Relaxed structures from a DFT study of interstitial H near the interface of amorphous Al2O3 on bixbyite In2O3(001)

They can include metastable forms and reference structures, such as a clean host or a free molecule. Learned potentials proposed many of the starting structures, and made any amorphous part.

A periodic cell (Al88HIn96O276, charge -1), relaxed in HSE06:
461
Lattice="10.1571 10.1571 0 -10.1571 10.1571 0 0 0 26.5713" pbc="T T T"
O -3.709 4.001 0.17
O -3.712 14.153 0.17
O 1.946 14.644 0.25
O 1.945 4.488 0.256
O -6.281 9.485 0.352
O 3.874 9.486 0.356
In -7.477 7.781 0.958
In 2.677 7.779 0.963
In -2.285 2.692 1.129
In 0.092 4.945 1.102
In 7.614 7.761 1.148
In 0.209 9.837 1.086
In -2.287 12.843 1.124
In 0.088 15.104 1.084
In 0.213 19.999 1.079
In 2.714 2.791 1.249
In -2.539 7.762 1.164
In 5.294 10.729 1.249
In 2.719 12.946 1.239
In -4.792 5.446 1.285
In 5.357 5.437 1.275
In -4.867 10.73 1.254
O -0.843 1.244 2.103
O 1.201 6.432 2.148
O -3.842 9.097 2.135
O 6.316 9.095 2.131
O -0.848 11.397 2.088
O 1.197 16.586 2.135
O -5.966 14.205 2.241
O 4.199 14.2 2.233
O -6.149 6.795 2.333
O 4.011 6.796 2.332
O -8.441 9.168 2.403
O 1.717 9.17 2.414
O -1.418 4.135 2.489
O -3.357 6.354 2.538
O -1.077 8.667 2.484
O -6.496 11.499 2.536
O 3.669 11.497 2.545
O -1.41 14.29 2.474
O -3.356 16.505 2.522
O -1.081 18.823 2.469
O -3.655 11.888 2.626
O 6.501 11.887 2.626
O 1.366 3.639 2.681
O 1.377 13.787 2.671
In 2.657 5.24 3.337
In 7.828 10.283 3.333
In 2.659 15.397 3.314
In -2.342 10.281 3.354
In 0.477 17.911 3.648
In -0.169 2.673 3.701
In -4.633 7.789 3.7
In 0.483 7.757 3.663
In 5.528 7.766 3.675
In -0.161 12.819 3.673
In -5.235 12.841 3.768
In 4.92 12.835 3.764
In -7.488 10.308 3.995
In 2.677 10.309 3.994
In -2.36 5.231 4.075
In -2.361 15.383 4.056
O 1.358 1.697 4.838
O -1.048 6.812 4.815
O -6.166 8.73 4.761
O 4.011 8.725 4.755
O -1.365 11.427 4.846
O 1.374 11.855 4.828
O 6.45 13.831 4.827
O -3.701 13.853 4.807
O -1.052 16.959 4.8
O 3.663 4.132 4.919
O 1.729 6.359 4.885
O -3.385 9.197 4.87
O 6.796 9.189 4.853
O 8.748 11.431 4.868
O 3.665 14.283 4.902
O 1.717 16.491 4.867
O -3.832 6.432 5.239
O 6.321 6.443 5.231
O -8.92 9.098 5.185
O 1.266 9.109 5.206
O -6.057 11.496 5.239
O -0.929 14.191 5.237
O -0.95 4.035 5.262
O 4.116 11.484 5.268
In 0.155 0.486 6.224
In -2.376 2.692 6.238
In 0.157 5.584 6.237
In -7.496 7.728 6.191
In -2.419 7.797 6.218
In 2.679 7.778 6.222
In 7.759 7.772 6.216
In 5.235 9.963 6.214
In 0.178 10.653 6.227
In -2.33 12.872 6.214
In 2.701 12.851 6.229
In 5.23 15.037 6.242
In -4.933 15.063 6.249
In 0.152 15.731 6.234
In -4.993 10.022 6.323
In -7.443 12.835 6.269
O -3.636 11.494 7.081
O 1.264 4.048 7.219
O -6.06 6.377 7.191
O 4.102 6.461 7.195
O -0.961 9.116 7.171
O 6.34 11.514 7.184
O 1.282 14.191 7.199
O -0.973 19.268 7.171
O -6.587 9.044 7.537
O 3.652 9.208 7.546
O -3.374 14.254 7.543
O -1.056 1.726 7.644
O -3.353 4.118 7.562
O -1.429 6.368 7.558
O 1.336 6.821 7.647
O -3.762 8.754 7.638
O 6.414 8.752 7.621
O -8.493 11.438 7.575
O 1.75 11.43 7.584
O -0.974 11.889 7.632
O -1.434 16.507 7.551
O 1.322 16.936 7.641
O 4.035 13.791 7.674
O -6.146 13.885 7.68
H -5.863 11.285 7.886
In 2.675 5.253 8.448
In -2.373 10.332 8.386
In 7.759 10.321 8.401
In 2.69 15.384 8.43
In -5.306 7.769 8.741
In -4.656 12.743 8.706
In 0.493 2.703 8.774
In -0.206 7.787 8.761
In 4.867 7.793 8.751
In 0.519 12.859 8.767
In 5.581 12.856 8.781
In -0.186 17.943 8.761
In -7.349 10.412 9.046
In -2.388 5.249 9.094
In 2.69 10.323 9.112
In -2.41 15.377 9.076
O -3.744 6.82 9.836
O 6.413 6.819 9.829
O -1.047 3.673 9.875
O 1.333 8.761 9.891
O -1.425 9.215 9.927
O 8.73 9.211 9.92
O -3.371 11.427 9.918
O 6.799 11.442 9.943
O 4.026 11.89 9.945
O -1.037 13.819 9.865
O 1.349 18.943 9.868
O 1.694 4.152 10.004
O 3.635 6.396 9.967
O 1.716 14.281 9.981
O 3.633 16.537 9.963
O -6.133 11.974 10.136
O 1.268 1.383 10.344
O -3.789 4.067 10.305
O -0.968 6.444 10.332
O -6.048 9.173 10.303
O 4.093 9.158 10.318
O -3.81 14.203 10.27
O -0.967 16.587 10.313
O 1.266 11.52 10.358
In -2.371 2.718 11.281
In 0.137 4.897 11.308
In -4.91 5.614 11.277
In 5.252 5.589 11.264
In -2.44 7.805 11.266
In 2.687 7.829 11.302
In 7.733 7.789 11.256
In -7.468 7.851 11.272
In -10.009 10.007 11.267
In 0.119 10.005 11.296
In 5.204 10.694 11.326
In 2.684 12.845 11.348
In -2.402 12.874 11.251
In 0.133 15.04 11.29
In 2.65 2.707 11.411
In -4.962 10.702 11.355
O -3.868 9.145 12.236
O 6.303 9.144 12.217
O -6.023 14.229 12.216
O 4.137 14.203 12.17
O 1.235 16.59 12.335
O -0.968 1.377 12.371
O 1.239 6.442 12.358
O -0.986 11.533 12.366
O -1.406 4.127 12.64
O -3.359 6.378 12.6
O -1.066 8.779 12.626
O -3.729 11.976 12.65
O 6.427 11.972 12.639
O -1.411 14.277 12.625
O -3.356 16.53 12.589
O -1.051 18.938 12.605
O -6.132 6.891 12.673
O 4.033 6.896 12.682
O -8.47 9.196 12.66
O 1.677 9.201 12.66
O 1.355 13.814 12.743
O 1.348 3.681 12.787
O 3.625 11.471 12.849
O -6.549 11.483 12.929
In 2.751 5.3 13.402
In -2.478 10.295 13.426
In 7.697 10.286 13.409
In 2.735 15.443 13.371
In 0.384 7.762 13.785
In 0.393 17.917 13.767
In -0.171 2.731 13.921
In -4.641 7.755 13.924
In 5.531 7.757 13.909
In -5.238 12.903 13.871
In -0.172 12.89 13.895
In 4.92 12.897 13.853
In -2.287 5.32 14.144
In -2.283 15.473 14.133
In -7.594 10.212 14.296
In 2.565 10.221 14.278
O 3.847 4.283 14.84
O 3.82 14.415 14.805
O -1.235 17.15 14.845
O -1.24 6.99 14.86
O -3.172 8.963 14.876
O 6.993 8.967 14.866
O -5.99 9.042 15.007
O 4.172 9.054 14.979
O 1.053 1.407 15.089
O -3.441 3.576 15.085
O 1.053 11.566 15.069
O -3.44 13.732 15.089
O -4.039 6.153 15.249
O 6.135 6.161 15.244
O -1.484 11.284 15.202
O 8.672 11.285 15.198
O -4.366 11.411 15.23
O 5.786 11.416 15.218
O 2.137 16.434 15.246
O -0.82 4.166 15.334
O 2.135 6.28 15.264
O -0.815 14.322 15.317
O 1.1 8.899 15.437
O 1.098 19.051 15.435
Al -2.908 12.161 15.792
Al 7.246 12.16 15.784
Al -2.16 8.071 15.945
Al 7.999 8.066 15.935
Al -0.021 0.173 16.09
Al -5.382 10.293 16.099
Al -0.022 10.331 16.084
Al 4.774 10.294 16.086
Al -4.135 4.744 16.248
Al -4.144 14.905 16.238
Al 3.049 4.932 16.299
O -6.824 11.305 16.284
O 3.329 11.307 16.256
Al 3.047 15.087 16.274
O 1.599 3.863 16.425
O 1.597 14.021 16.414
Al 1.911 2.081 16.728
Al 0.052 4.771 16.717
Al 1.659 7.299 16.668
Al 1.91 12.241 16.713
Al 0.05 14.928 16.705
Al 1.66 17.455 16.655
O -1.02 9.06 16.918
O -1.022 19.214 16.915
O -5.523 14.259 17.138
O 4.627 14.254 17.117
O 0.101 6.502 17.197
O 0.101 16.658 17.186
O -2.705 4.879 17.396
O -3.09 7.607 17.363
O 7.064 7.612 17.357
O -2.707 15.038 17.389
O 0.63 1.07 17.535
O 0.633 11.228 17.524
O 2.844 6.123 17.65
O -4.583 9.895 17.596
O 5.569 9.897 17.586
O -2.85 12.215 17.563
O 7.302 12.217 17.556
O 2.843 16.275 17.634
O 1.458 8.495 18.029
O 1.459 18.648 18.023
O -0.4 3.936 18.314
O -0.4 14.094 18.304
Al -2.165 3.476 18.407
Al -2.566 6.323 18.402
Al -0.299 8.139 18.357
Al -2.167 13.64 18.402
Al -2.57 16.482 18.394
Al -0.298 18.293 18.351
O 2.45 2.772 18.473
O 2.449 12.928 18.461
Al -4.302 8.296 18.581
Al 5.853 8.299 18.575
Al -5.988 13.356 18.565
Al 4.166 13.359 18.555
Al -3.644 10.97 18.723
Al 6.507 10.972 18.716
O -6.015 7.988 18.977
O 4.143 7.996 18.982
Al 1.093 3.587 19.347
Al -7.558 8.708 19.346
Al -9.397 10.858 19.271
Al 0.76 10.861 19.262
Al 1.091 13.745 19.336
Al 3.359 6.22 19.401
O -3.943 6.594 19.404
O 6.208 6.593 19.396
Al 2.598 8.71 19.353
O -5.145 11.971 19.387
O 5.008 11.972 19.38
Al 3.348 16.37 19.39
O -1.259 17.111 19.444
O -1.256 6.955 19.451
O -3.336 9.406 19.603
O 6.818 9.409 19.596
O -0.417 9.538 19.604
O -0.418 19.692 19.604
O -3.223 3.905 19.723
O 4.285 4.563 19.664
O -3.223 14.061 19.722
O 4.287 14.721 19.654
O -7.699 10.415 19.767
O 2.457 10.419 19.765
O 7.714 11.599 20.047
O -2.439 11.597 20.055
O 0.299 2.19 20.162
O 1.876 4.879 20.248
O 0.298 12.349 20.153
O 1.877 15.039 20.233
O 2.116 7.325 20.31
O 2.115 17.481 20.305
Al -4.213 5.313 20.595
Al -4.212 15.469 20.593
Al -1.916 9.831 20.66
Al 8.239 9.833 20.654
Al -6.224 11.172 20.779
Al 3.931 11.176 20.775
Al -3.67 12.724 20.919
Al 6.488 12.726 20.918
O -5.87 6.258 21.215
O 4.289 6.264 21.214
Al -1.589 16.941 21.248
Al -1.589 6.782 21.255
Al 3.692 4.244 21.418
Al 3.692 14.403 21.413
Al -0.902 12.419 21.546
O -7.056 12.637 21.512
O 3.1 12.639 21.507
Al -0.898 2.265 21.554
Al 1.669 6.162 21.641
Al 1.668 16.32 21.636
O -2.845 5.675 21.733
O -4.624 11.388 21.741
O 5.532 11.389 21.737
O -2.846 15.835 21.728
O -2.255 8.37 21.8
O 7.899 8.373 21.794
O -6.415 9.5 21.78
O 3.74 9.502 21.779
O -4.706 14.106 21.789
O 5.45 14.105 21.787
O -0.1 6.119 22
O -0.973 10.692 22.015
O 9.182 10.693 22.013
O -0.101 16.276 21.992
O -2.399 2.946 22.11
O -2.401 13.103 22.11
Al -6.167 7.718 22.194
Al 3.989 7.722 22.195
O 0.145 3.391 22.49
O 0.143 13.547 22.482
O 2.492 4.676 22.682
O 2.486 14.833 22.672
Al 1.823 2.862 22.807
Al 1.82 13.019 22.801
O 2.406 7.351 22.869
O -8.656 11.135 22.948
O 1.5 11.135 22.947
O 2.405 17.508 22.865
Al -3.21 4.244 23.088
Al -3.213 14.4 23.086
Al -7.212 10.161 23.209
Al 2.944 10.162 23.208
Al -3.211 8.306 23.343
Al 6.945 8.31 23.338
Al 0.013 0.089 23.404
Al -0.186 4.957 23.399
Al 0.013 10.245 23.406
Al -0.187 15.112 23.392
O -4.928 7.738 23.482
O 5.228 7.743 23.482
Al -4.421 11.357 23.485
Al 5.735 11.359 23.482
O 0.123 8.585 23.966
O -3.249 10.033 23.982
O 6.907 10.036 23.98
O 0.123 18.744 23.959
O -6.04 11.084 24.13
O 4.118 11.084 24.129
O -1.714 4.695 24.165
O -4.019 5.397 24.178
O -3.992 12.9 24.173
O 6.168 12.898 24.173
O -1.716 14.854 24.158
O -4.021 15.558 24.173
O -2.199 7.406 24.443
O -2.2 17.568 24.437
Al 1.768 7.71 24.549
Al 1.769 17.866 24.547
O 1.643 3.161 24.586
O 0.871 5.878 24.556
O 1.642 13.318 24.58
O 0.87 16.033 24.55
O -7.649 9.358 24.66
O 2.509 9.358 24.66
O -0.66 1.068 24.78
O -0.66 11.22 24.784
Al -5.321 6.351 24.9
Al 4.836 6.354 24.899
Al 2.325 15.024 25.146
Al 2.326 4.867 25.152
Al -2.652 15.993 25.243
O 4.108 4.59 25.286
Al -2.653 5.832 25.253
O 4.106 14.743 25.277
Al -0.696 7.795 25.408
Al -2.224 10.515 25.382
Al 7.934 10.519 25.378
Al -0.695 17.954 25.401
O 3.145 6.818 25.463
O 3.145 16.972 25.46
Al 0.473 2.265 25.582
Al 0.474 12.42 25.579
Al -4.892 13.432 25.586
Al 5.269 13.437 25.584
Al -6.924 10.64 25.758
Al 3.233 10.639 25.757
O -4.126 6.721 26.295
O 6.031 6.723 26.292
O 0.891 8.085 26.333
O -1.534 9.162 26.324
O 8.625 9.165 26.317
O 0.891 18.239 26.325
O -5.941 12.171 26.434
O 4.223 12.169 26.434
O -1.359 6.359 26.546
O -8.565 11.338 26.529
O -3.212 11.328 26.521
O 1.598 11.34 26.529
O 6.953 11.329 26.526
O -1.359 16.517 26.536
O -0.574 3.228 26.567
O -0.576 13.385 26.558
